Relaxed crystal structures

BaTiS3 (P63/mmc), relaxed in r2SCAN:
{"group": "P6_3/mmc", "cell": {"a": 6.78, "c": 5.845}, "sites": [["Ba", "2d", "1/3", "2/3", 0.75], ["Ti", "2a", 0, 0, 0], ["S", "6h", 0.1648, 0.3296, 0.25]]}

BaTiS3 (Cmc21), relaxed in r2SCAN:
{"group": "Cmc2_1", "cell": {"a": 6.783, "b": 11.809, "c": 5.84}, "sites": [["Ba", "4a", 0, 0.3372, 0.75], ["Ti", "4a", 0, 0.0207, 0.9765], ["S", "4a", 0, 0.1608, 0.2627], ["S", "8b", 0.2481, 0.9139, 0.2461]]}

BaZrS3 (Cmc21), relaxed in r2SCAN:
{"group": "Cmc2_1", "cell": {"a": 6.911, "b": 12.013, "c": 6.287}, "sites": [["Ba", "4a", 0, 0.3351, 0.77], ["Zr", "4a", 0, 0.0069, 0.9629], ["S", "4a", 0, 0.1684, 0.2166], ["S", "8b", 0.2526, 0.9162, 0.2098]]}

BaTiS3 (R-3m), relaxed in r2SCAN:
{"group": "R-3m", "cell": {"a": 6.818, "c": 25.822}, "sites": [["Ba", "3a", 0, 0, 0], ["Ba", "6c", 0, 0, 0.222], ["Ti", "3b", 0, 0, 0.5], ["Ti", "6c", 0, 0, 0.3851], ["S", "9e", 0.5, 0, 0], ["S", "18h", 0.1702, 0.8298, 0.1098]]}

BaTiS3 (Cm), relaxed in r2SCAN:
{"group": "Cm", "cell": {"a": 11.859, "b": 6.822, "c": 9.407, "beta": 113.86}, "sites": [["Ba", "2a", 0, 0, 0], ["Ba", "2a", 0.218, 0, 0.6648], ["Ba", "2a", 0.4361, 0, 0.3268], ["Ti", "2a", 0.5835, 0, 0.8097], ["Ti", "2a", 0.7315, 0, 0.1547], ["Ti", "2a", 0.8122, 0, 0.5007], ["S", "2a", 0.499, 0, 0.9963], ["S", "2a", 0.7356, 0, 0.6875], ["S", "2a", 0.9358, 0, 0.3321], ["S", "4b", 0.1902, 0.257, 0.3371], ["S", "4b", 0.2411, 0.2527, 0.9924], ["S", "4b", 0.4732, 0.2512, 0.6555]]}

BaTiS3 (C2221), relaxed in r2SCAN:
{"group": "C222_1", "cell": {"a": 6.817, "b": 11.752, "c": 5.824}, "sites": [["Ba", "4b", 0, 0.1696, 0.25], ["Ti", "4a", 0.5419, 0, 0], ["S", "4b", 0, 0.6626, 0.25], ["S", "8c", 0.2495, 0.4172, 0.2598]]}
